Relaxed structures from a DFT study of Ru(EtCp)2 adsorbed on a free monolayer of h-BN

They can include metastable forms and reference structures, such as a clean host or a free molecule. Learned potentials proposed many of the starting structures, and made any amorphous part.

A slab (B25C14H18N25Ru), relaxed in r2SCAN+rVV10 with the first atom held:
83
Lattice="12.5026 0 0 -6.2513 10.8276 0 0 0 24" pbc="T T F"
B 0 1.444 5.028
N 6.251 0.722 4.944
N 8.752 0.722 4.944
N 1.25 9.384 4.941
B 0.001 10.106 4.949
B 2.5 10.105 4.945
N 1.25 0.722 5.027
N 3.75 0.722 4.985
N 11.251 0.722 5.007
B 2.5 1.444 5.017
B 5.001 1.444 4.976
B 7.501 1.443 4.964
B 10.001 1.445 4.982
N -0.001 2.887 5.04
N 2.5 2.887 5.029
N 5.001 2.888 5.001
N 7.501 2.887 5.004
N 10.001 2.888 5.007
B -1.251 3.61 5.034
B 1.25 3.609 5.041
B 3.75 3.609 5.024
B 6.25 3.61 5.012
B 8.751 3.609 5.019
N -1.251 5.053 5.044
N 1.25 5.053 5.039
N 3.75 5.053 5.031
N 6.251 5.053 5.032
N 8.751 5.053 5.041
B -2.501 5.775 5.04
B -0.001 5.775 5.035
B 2.5 5.775 5.027
B 5 5.775 5.03
B 7.501 5.775 5.039
N -2.501 7.219 5.027
N -0.001 7.219 5.011
N 2.5 7.219 5.004
N 5 7.219 5.022
N 7.501 7.219 5.038
B -3.751 7.94 5.028
B -1.251 7.94 5.005
B 1.249 7.941 4.982
B 3.751 7.941 4.999
B 6.25 7.94 5.028
N -3.751 9.384 5.017
N -1.251 9.385 4.974
N 3.75 9.384 4.969
N 6.25 9.384 5.02
B -5.002 10.106 5.023
B -2.502 10.107 4.987
B 5 10.105 4.998
H -1.056 10.58 7.314
H 9.511 0.013 7.373
H 6.447 2.122 7.638
H 2.012 8.469 7.681
H -2.223 8.579 7.786
H 10.646 2.033 7.863
C 5.443 0.215 8.255
C 2.987 10.386 8.311
C 6.109 1.467 8.427
H 9.106 2.625 8.49
H -0.71 7.971 8.46
C 2.322 9.132 8.475
C -1.752 8.201 8.696
C 10.144 2.411 8.757
H -1.87 3.345 9.036
H -2.261 7.275 8.967
Ru 1.075 10.716 9.317
C -1.091 10.491 9.544
C 9.482 0.121 9.604
C 6.24 1.703 9.829
C -1.835 9.223 9.825
C 10.208 1.397 9.894
C 2.151 8.907 9.874
H -2.889 9.467 10.011
H 11.259 1.164 10.109
H 6.693 2.568 10.289
H 1.688 8.044 10.328
C 5.658 0.592 10.516
C 2.709 10.026 10.568
H 9.8 1.834 10.81
H -1.455 8.789 10.754
H 5.596 0.469 11.587
H 2.739 10.158 11.64

A slab (B25C14H18N25Ru), relaxed in r2SCAN+rVV10 with the first atom held:
83
Lattice="12.5026 0 0 -6.2513 10.8276 0 0 0 24" pbc="T T F"
B 0 1.444 5.028
N 8.753 0.722 5.019
N 11.253 0.722 5.007
B 7.502 1.444 5.045
B 10.002 1.444 4.996
N 0.001 2.888 5.021
N 7.503 2.887 5.047
N 10.003 2.887 4.993
B -1.25 3.609 5.017
B 1.252 3.61 5.034
B 8.753 3.609 5.035
N -1.249 5.052 5.049
N 1.251 5.053 5.031
B 2.501 10.106 5.049
B 5.002 10.106 5.046
N 1.251 0.723 5.057
N 3.752 0.722 5.08
N 6.252 0.722 5.069
B 2.502 1.444 5.063
B 5.002 1.444 5.076
N 2.501 2.888 5.054
N 5.002 2.887 5.072
B 3.752 3.61 5.064
B 6.252 3.609 5.069
N 3.752 5.053 5.062
N 6.252 5.053 5.083
N 8.753 5.052 5.069
B -2.5 5.774 5.073
B 0.002 5.775 5.053
B 2.502 5.775 5.054
B 5.002 5.775 5.079
B 7.503 5.774 5.087
N -2.499 7.218 5.096
N 0.001 7.218 5.078
N 2.502 7.219 5.064
N 5.002 7.219 5.083
N 7.503 7.218 5.099
B -3.75 7.94 5.099
B -1.249 7.94 5.091
B 1.252 7.941 5.071
B 3.752 7.94 5.071
B 6.252 7.94 5.088
N -3.75 9.384 5.097
N -1.249 9.384 5.093
N 1.251 9.384 5.069
N 3.752 9.384 5.058
N 6.252 9.384 5.074
B -5 10.106 5.078
B -2.499 10.106 5.092
B 0.001 10.106 5.078
H 10.275 0.847 7.465
H 1.247 1.865 7.575
H 0.069 4.375 7.626
H 10.099 3.698 7.671
H 2.558 4.757 7.814
H 1.662 6.282 7.896
H 8.423 3.297 7.968
C 1.843 5.333 8.406
C 10.195 1.001 8.53
C 9.383 3.479 8.469
C 1.161 2.016 8.64
C 0.542 4.55 8.598
H 9.019 5.585 8.809
C 9.807 2.224 9.168
H -0.162 5.146 9.184
C 0.779 3.241 9.277
C 9.248 4.687 9.385
H 2.31 5.548 9.37
H 4.507 9.826 9.362
H 1.718 0.015 9.482
C 10.452 0.019 9.534
C 1.413 1.037 9.65
Ru -0.664 1.681 9.78
H -2.327 4.862 9.934
H 8.449 4.546 10.114
C 9.833 1.983 10.581
C 0.803 3.006 10.69
C 10.23 0.629 10.806
C 1.192 1.651 10.92
H 9.591 2.703 11.347
H 0.57 3.738 11.45
H 10.338 0.151 11.767
H 1.301 1.175 11.883

A slab (B25C14H18N25Ru), relaxed in r2SCAN+rVV10 with the first atom held:
83
Lattice="12.5026 0 0 -6.2513 10.8276 0 0 0 24" pbc="T T F"
B 0 1.444 5.028
N 1.25 0.723 5.04
N 3.751 0.723 5.027
N 6.251 0.722 4.986
N 8.752 0.722 4.984
N 11.253 0.722 5.011
B 2.5 1.444 5.033
B 5.001 1.445 5
B 7.502 1.444 4.992
B 10.003 1.443 4.991
N 0 2.888 5.031
N 2.5 2.888 5.031
N 5.001 2.888 5.006
N 7.502 2.888 5.004
N 10.002 2.888 4.997
B -1.25 3.61 5.025
B 1.25 3.61 5.043
B 3.75 3.61 5.03
B 6.252 3.61 5.016
B 8.752 3.611 5.008
N -1.25 5.053 5.048
N 3.751 5.053 5.047
N 6.252 5.053 5.044
N 8.752 5.054 5.027
B -2.501 5.775 5.048
B 7.502 5.776 5.048
N -1.25 9.385 5.047
N 1.251 9.384 5.032
N 3.751 9.384 5.042
B -2.501 10.106 5.045
B 0.001 10.106 5.018
B 2.5 10.107 5.018
B 5.002 10.107 5.038
N 1.25 5.053 5.058
B 0 5.775 5.06
B 2.5 5.775 5.059
B 5.001 5.775 5.054
N -2.5 7.219 5.065
N 0 7.219 5.066
N 2.501 7.219 5.065
N 5.001 7.219 5.065
N 7.502 7.219 5.066
B -3.751 7.941 5.066
B -1.25 7.941 5.062
B 1.25 7.941 5.057
B 3.751 7.941 5.059
B 6.252 7.941 5.065
N -3.75 9.385 5.06
N 6.251 9.384 5.057
B -5.001 10.107 5.054
H 9.303 1.874 7.403
H 5.681 0.509 7.468
H 6.007 3.264 7.693
H 9.921 4.214 7.739
H 3.552 2.752 7.865
H 3.219 10.059 7.938
H 8.191 4.093 8.066
H 3.862 4.482 8.063
C 9.386 1.429 8.38
C 5.769 0.612 8.539
C 4.024 3.498 8.509
C 9.149 4.401 8.489
C 9.469 0.031 8.664
C 5.518 3.204 8.669
H 9.113 5.477 8.665
H -0.293 9.32 9.237
C 5.758 1.852 9.256
H 5.983 3.966 9.301
H 3.516 3.47 9.475
C -0.337 10.372 9.475
Ru 7.667 0.834 9.593
C 9.423 2.152 9.613
C 9.447 3.642 9.776
H -2.064 3.935 10.144
C 3.31 10.708 10.082
C 5.893 1.535 10.646
H 8.739 3.931 10.559
H 3.388 9.775 10.618
C 9.527 1.185 10.664
C 5.993 0.116 10.782
H 5.917 2.253 11.452
H 9.582 1.409 11.719
H -0.145 10.401 11.708

A slab (B25C14H18N25Ru), relaxed in r2SCAN+rVV10 with the first atom held:
83
Lattice="12.5026 0 0 -6.2513 10.8276 0 0 0 24" pbc="T T F"
B 0 1.444 5.028
N 1.25 0.722 5.05
N 8.751 0.722 5.047
N 11.252 0.721 5.021
B 10.002 1.444 5.031
N 0 2.887 5.037
N 7.501 2.887 5.036
N 10.001 2.887 5.027
B -1.25 3.608 5.041
B 8.75 3.609 5.039
N 3.75 9.384 5.045
B 5 10.105 5.039
N 3.75 0.722 5.085
N 6.251 0.722 5.079
B 2.5 1.444 5.07
B 5 1.444 5.078
B 7.5 1.444 5.053
N 2.5 2.887 5.074
N 5 2.887 5.067
B 1.25 3.609 5.067
B 3.75 3.609 5.076
B 6.25 3.609 5.055
N -1.251 5.052 5.07
N 1.25 5.052 5.085
N 3.75 5.053 5.079
N 6.251 5.053 5.057
N 8.751 5.052 5.061
B -2.502 5.775 5.076
B 0 5.774 5.087
B 2.5 5.774 5.086
B 5.001 5.774 5.069
B 7.5 5.775 5.065
N -2.501 7.218 5.092
N -0.001 7.218 5.1
N 2.5 7.218 5.086
N 5 7.218 5.063
N 7.501 7.218 5.075
B -3.752 7.94 5.087
B -1.251 7.94 5.1
B 1.25 7.94 5.093
B 3.751 7.94 5.067
B 6.251 7.939 5.065
N -3.752 9.384 5.085
N -1.251 9.383 5.101
N 1.25 9.384 5.088
N 6.25 9.384 5.057
B -5.001 10.105 5.065
B -2.501 10.105 5.092
B -0.001 10.105 5.092
B 2.5 10.105 5.06
H -0.151 0.934 7.526
H -2.193 3.972 7.512
H 8.335 2.051 7.695
H 3.572 10.662 7.701
H 7.124 4.266 7.802
H 5.155 8.702 7.808
H 6.004 2.906 7.954
H 3.474 8.179 7.984
C 6.837 3.424 8.435
C 4.274 8.76 8.451
C -0.262 0.882 8.598
C 10.215 3.896 8.585
C 8.023 2.481 8.652
C 3.85 10.215 8.661
C 11.184 0.204 9.288
H 7.718 1.643 9.285
C 9.186 3.179 9.277
H -0.55 5.096 9.334
H 2.957 10.253 9.292
H 1.503 2.041 9.35
H 6.485 3.829 9.385
H 4.527 8.288 9.402
C -1.419 4.493 9.549
C 0.614 1.466 9.563
Ru 11.122 2.323 9.788
C 11.425 0.369 10.69
C 9.426 3.349 10.679
C -1.908 4.154 10.847
C 0.109 1.147 10.861
H 8.821 2.935 11.472
H 4.557 10.797 11.482
H 0.546 1.441 11.803
H -1.473 4.454 11.788
